Relaxed point defects in AlTa5C6 (C2/m)

Each is one defect in a periodic cell, named by the atoms that it adds and removes. Nearby atoms may have rearranged, and its site needn't be the most stable one. Unless it was free, the lattice is the bulk crystal's, which may come from another functional.

One interstitial H atom (Al4C24HTa20), relaxed in r2SCAN with the lattice free:
49
Lattice="4.5248 4.6928 -5.1301 9.0577 -0.0155 -10.2672 -10.8595 -9.3918 -0.0054" pbc="T T T"
C 3.637 -3.133 -14.135
C 6.318 -1.555 -14.129
H 3.114 -4.097 -13.93
Ta 7.241 -0.006 -12.864
Ta 4.539 -1.539 -12.83
Ta 9.968 1.524 -12.841
C 0.03 -6.244 -11.539
C 2.686 -4.703 -11.515
C 5.396 -0.015 -11.514
C 8.178 1.513 -11.538
Al 0.919 -4.718 -10.256
Ta 3.632 -3.156 -10.265
Ta 6.34 -1.583 -10.263
Al 3.628 -0.015 -10.266
Ta 6.337 1.553 -10.267
Ta 9.053 3.153 -10.292
C -0.851 -4.71 -9.02
C 1.795 -3.17 -8.998
C 4.519 -1.54 -9.004
C 7.32 -0.003 -9.03
C 4.516 1.522 -8.997
C 7.236 3.153 -8.993
Ta -2.719 -4.693 -7.697
Ta -0.007 -3.174 -7.699
Ta 2.759 -1.556 -7.704
Ta 5.447 -0.022 -7.707
Ta 5.428 3.168 -7.721
Ta -2.798 -7.834 -7.619
C -4.512 -7.858 -6.396
C -1.782 -6.231 -6.405
C -4.575 -4.696 -6.378
C -1.771 -3.175 -6.41
C 0.951 -1.545 -6.393
C 3.578 -0.003 -6.382
Ta -3.585 -3.123 -5.173
Ta -6.309 -7.841 -5.142
Ta -3.61 -6.252 -5.112
Ta -0.914 -1.571 -5.126
Al 1.828 0.004 -5.117
C -5.447 -6.207 -3.866
C -2.662 -4.7 -3.887
C 0.056 -0.003 -3.896
C 2.708 1.54 -3.861
Ta -7.235 -6.218 -2.566
Ta -1.787 -3.178 -2.574
Ta -4.438 -4.76 -2.494
C -3.586 -3.16 -1.268
C -0.899 -1.557 -1.3
Al -0.063 -0.083 -0.191
